Relaxed structures from a DFT study of MoOI4 adsorbed on Si-terminated Mo5Si3(110)

They can include metastable forms and reference structures, such as a clean host or a free molecule. Learned potentials proposed many of the starting structures, and made any amorphous part.

A slab (I4Mo31OSi24, net moment 0.8 μB), relaxed in rev-vdW-DF2 with the first 21 atoms held:
60
Lattice="10.0396 0 0 -0.743 10.012 0 0 0 25" pbc="T T F"
Si 9.141 0.834 6
Si 7.344 2.503 6
Si 5.547 4.172 6
Si 3.75 5.84 6
Si 1.953 7.509 6
Si 0.156 9.178 6
Mo 6.842 0.161 7.01
Mo 1.4 1.508 7.01
Mo 3.248 3.498 7.01
Mo 7.846 4.845 7.01
Mo -0.346 6.835 7.01
Mo 4.251 8.183 7.01
Si 4.121 0.834 7.129
Si 0.527 4.172 7.129
Si 6.973 7.509 7.129
Mo 8.93 2.409 8.058
Mo 5.758 2.597 8.058
Mo 5.335 5.746 8.058
Mo 2.164 5.935 8.058
Mo 1.741 9.083 8.058
Mo 8.61 9.272 8.058
Mo 5.006 0.017 9.409
Si 0.778 0.824 9.384
Si 7.477 0.836 9.387
Mo 3.234 1.653 9.437
Mo 1.421 3.342 9.434
Si 3.891 4.156 9.376
Si 7.227 4.172 9.409
Mo 7.86 6.683 9.429
Si 0.272 7.5 9.425
Si 3.632 7.53 9.376
Mo 6.093 8.336 9.39
Mo -0.364 4.999 9.467
Mo 5.731 2.597 10.727
Mo 5.372 5.742 10.723
Mo 2.193 5.937 10.694
Mo 8.64 9.216 10.736
Mo 8.947 2.415 10.762
Mo 1.736 9.095 10.757
Mo 6.845 0.145 11.738
Si 6.927 7.57 11.741
Mo 4.316 8.208 11.73
Si 4.161 0.805 11.797
Mo 1.423 1.52 11.79
Mo 3.265 3.487 11.803
Si 0.515 4.164 11.768
Mo 7.862 4.865 11.865
Mo -0.247 6.779 11.926
Si 9.136 0.742 12.725
Si 3.836 5.852 12.71
Si 7.362 2.475 12.796
Si 5.549 4.157 12.77
Si 2.105 7.552 12.838
Si 0.186 9.222 12.82
O 1.016 6.574 13.692
Mo -0.117 4.94 14.063
I 1.982 2.893 14.261
I 7.728 6.509 14.336
I 8.345 2.846 15.266
I 0.586 5.39 16.716

A slab (I4Mo31OSi24), relaxed in rev-vdW-DF2 with the first 21 atoms held:
60
Lattice="10.0396 0 0 -0.743 10.012 0 0 0 25" pbc="T T F"
Si 9.141 0.834 6
Si 7.344 2.503 6
Si 5.547 4.172 6
Si 3.75 5.84 6
Si 1.953 7.509 6
Si 0.156 9.178 6
Mo 6.842 0.161 7.01
Mo 1.4 1.508 7.01
Mo 3.248 3.498 7.01
Mo 7.846 4.845 7.01
Mo -0.346 6.835 7.01
Mo 4.251 8.183 7.01
Si 4.121 0.834 7.129
Si 0.527 4.172 7.129
Si 6.973 7.509 7.129
Mo 8.93 2.409 8.058
Mo 5.758 2.597 8.058
Mo 5.335 5.746 8.058
Mo 2.164 5.935 8.058
Mo 1.741 9.083 8.058
Mo 8.61 9.272 8.058
Si 0.766 0.832 9.375
Si 7.474 0.835 9.377
Mo 3.239 1.663 9.45
Mo 1.419 3.346 9.431
Si 3.872 4.167 9.38
Si 7.217 4.16 9.373
Mo -0.355 4.992 9.397
Mo 7.857 6.69 9.395
Si 0.285 7.516 9.368
Si 3.618 7.52 9.403
Mo 6.09 8.342 9.426
Mo 5.008 0.015 9.457
Mo 8.958 2.411 10.723
Mo 5.335 5.751 10.707
Mo 1.71 9.089 10.745
Mo 5.738 2.574 10.765
Mo 2.183 5.901 10.76
Mo 8.587 9.292 10.778
Mo 7.848 4.845 11.703
Mo -0.376 6.819 11.689
Mo 6.86 0.168 11.798
Si 4.121 0.776 11.83
Mo 1.389 1.562 11.778
Mo 3.263 3.505 11.829
Si 0.489 4.226 11.776
Si 7.017 7.459 11.755
Mo 4.296 8.168 11.869
Si 1.862 7.438 12.741
Si 9.145 0.918 12.789
Si 7.371 2.538 12.775
Si 5.591 4.19 12.773
Si 3.805 5.836 12.786
Si 0.011 9.028 12.907
Mo 2.394 9.565 13.992
I 2.398 2.318 14.238
I 5.187 9.218 14.289
O 0.396 9.386 14.469
I 2.395 6.926 15.364
I 3.369 0.202 16.772

A slab (I4Mo31OSi24, net moment 1.3 μB), relaxed in rev-vdW-DF2 with the first 21 atoms held:
60
Lattice="10.0396 0 0 -0.743 10.012 0 0 0 25" pbc="T T F"
Si 9.141 0.834 6
Si 7.344 2.503 6
Si 5.547 4.172 6
Si 3.75 5.84 6
Si 1.953 7.509 6
Si 0.156 9.178 6
Mo 6.842 0.161 7.01
Mo 1.4 1.508 7.01
Mo 3.248 3.498 7.01
Mo 7.846 4.845 7.01
Mo -0.346 6.835 7.01
Mo 4.251 8.183 7.01
Si 4.121 0.834 7.129
Si 0.527 4.172 7.129
Si 6.973 7.509 7.129
Mo 8.93 2.409 8.058
Mo 5.758 2.597 8.058
Mo 5.335 5.746 8.058
Mo 2.164 5.935 8.058
Mo 1.741 9.083 8.058
Mo 8.61 9.272 8.058
Mo 5.011 0.012 9.377
Si 0.776 0.832 9.409
Si 7.469 0.835 9.383
Si 3.869 4.151 9.392
Si 7.224 4.169 9.383
Mo 7.853 6.686 9.434
Si 0.276 7.527 9.373
Si 3.616 7.504 9.37
Mo 6.086 8.323 9.401
Mo 3.228 1.637 9.451
Mo 1.416 3.342 9.463
Mo -0.358 5.005 9.46
Mo 5.73 2.616 10.735
Mo 5.351 5.73 10.707
Mo 2.151 5.905 10.723
Mo 8.609 9.248 10.735
Mo 8.918 2.407 10.767
Mo 1.723 9.103 10.75
Mo 6.851 0.163 11.744
Si 4.253 0.698 11.722
Mo 4.216 8.144 11.717
Mo 3.248 3.517 11.844
Si 0.481 4.135 11.796
Mo 7.8 4.89 11.815
Mo -0.407 6.888 11.761
Si 6.874 7.567 11.797
Mo 1.394 1.534 11.856
Si 7.269 2.505 12.747
Si 9.112 0.84 12.811
Si 5.538 4.227 12.812
Si 3.714 5.849 12.826
Si 1.904 7.429 12.796
Si 0.16 9.178 12.811
O 2.404 6.152 13.973
Mo 1.362 4.138 14.112
I 3.003 1.988 14.219
I 9.01 5.758 14.252
I 9.52 2.249 15.194
I 1.713 4.754 16.781

A slab (I4Mo31OSi24), relaxed in rev-vdW-DF2 with the first 21 atoms held:
60
Lattice="10.0396 0 0 -0.743 10.012 0 0 0 25" pbc="T T F"
Si 9.141 0.834 6
Si 7.344 2.503 6
Si 5.547 4.172 6
Si 3.75 5.84 6
Si 1.953 7.509 6
Si 0.156 9.178 6
Mo 6.842 0.161 7.01
Mo 1.4 1.508 7.01
Mo 3.248 3.498 7.01
Mo 7.846 4.845 7.01
Mo -0.346 6.835 7.01
Mo 4.251 8.183 7.01
Si 4.121 0.834 7.129
Si 0.527 4.172 7.129
Si 6.973 7.509 7.129
Mo 8.93 2.409 8.058
Mo 5.758 2.597 8.058
Mo 5.335 5.746 8.058
Mo 2.164 5.935 8.058
Mo 1.741 9.083 8.058
Mo 8.61 9.272 8.058
Mo 5.027 0.014 9.447
Si 0.777 0.833 9.37
Si 7.469 0.836 9.384
Mo 3.25 1.64 9.41
Mo 1.427 3.335 9.373
Si 3.886 4.18 9.365
Si 7.217 4.181 9.399
Mo 7.874 6.668 9.415
Si 0.283 7.5 9.368
Si 3.648 7.535 9.418
Mo -0.349 4.977 9.458
Mo 6.105 8.319 9.479
Mo 8.928 2.421 10.733
Mo 5.737 2.628 10.74
Mo 2.162 5.936 10.702
Mo 1.736 9.093 10.711
Mo 8.643 9.254 10.741
Mo 5.308 5.782 10.752
Mo 1.408 1.486 11.719
Mo 3.252 3.445 11.684
Mo 6.934 0.247 11.776
Si 4.122 0.835 11.803
Si 0.655 4.054 11.762
Mo -0.358 6.845 11.776
Si 7.102 7.427 11.79
Mo 7.835 4.848 11.856
Mo 4.158 8.19 11.932
Si 1.892 7.502 12.719
Si 9.182 0.867 12.783
Si 7.349 2.49 12.78
Si 5.482 4.187 12.849
Si 3.587 5.693 12.816
O 6.041 8.482 12.83
Si 0.163 9.197 12.805
Mo 5.675 6.586 13.729
I 9.485 5.212 14.095
I 3.775 8.441 14.894
I 5.474 4.349 15.534
I 7.414 7.679 15.642

A slab (I4Mo31OSi24, net moment 1.1 μB), relaxed in rev-vdW-DF2 with the first 21 atoms held:
60
Lattice="10.0396 0 0 -0.743 10.012 0 0 0 25" pbc="T T F"
Si 9.141 0.834 6
Si 7.344 2.503 6
Si 5.547 4.172 6
Si 3.75 5.84 6
Si 1.953 7.509 6
Si 0.156 9.178 6
Mo 6.842 0.161 7.01
Mo 1.4 1.508 7.01
Mo 3.248 3.498 7.01
Mo 7.846 4.845 7.01
Mo -0.346 6.835 7.01
Mo 4.251 8.183 7.01
Si 4.121 0.834 7.129
Si 0.527 4.172 7.129
Si 6.973 7.509 7.129
Mo 8.93 2.409 8.058
Mo 5.758 2.597 8.058
Mo 5.335 5.746 8.058
Mo 2.164 5.935 8.058
Mo 1.741 9.083 8.058
Mo 8.61 9.272 8.058
Mo 4.999 0.012 9.401
Si 0.784 0.832 9.385
Si 7.47 0.839 9.381
Mo 3.235 1.652 9.44
Si 3.886 4.164 9.376
Si 7.235 4.167 9.4
Mo 7.851 6.684 9.433
Si 0.286 7.508 9.384
Si 3.613 7.497 9.389
Mo 6.078 8.334 9.38
Mo 1.418 3.351 9.468
Mo -0.357 5.004 9.463
Mo 5.741 2.595 10.725
Mo 5.376 5.728 10.718
Mo 1.741 9.094 10.747
Mo 8.625 9.256 10.725
Mo 8.94 2.409 10.773
Mo 2.134 5.904 10.769
Mo 6.829 0.159 11.734
Si 6.84 7.63 11.712
Mo 4.219 8.17 11.741
Si 4.173 0.775 11.802
Mo 1.446 1.487 11.815
Mo 3.304 3.481 11.792
Si 0.474 4.157 11.827
Mo 7.869 4.846 11.84
Mo -0.415 6.859 11.788
Si 9.142 0.745 12.736
Si 3.851 5.851 12.728
Si 7.36 2.462 12.812
Si 5.57 4.161 12.784
Si 0.193 9.174 12.797
Si 1.926 7.399 12.874
Mo 0.319 5.077 14.145
I 8.128 6.562 14.228
I 2.147 2.815 14.263
O 1.754 6.466 14.264
I 8.54 2.945 15.168
I 0.686 5.08 16.922
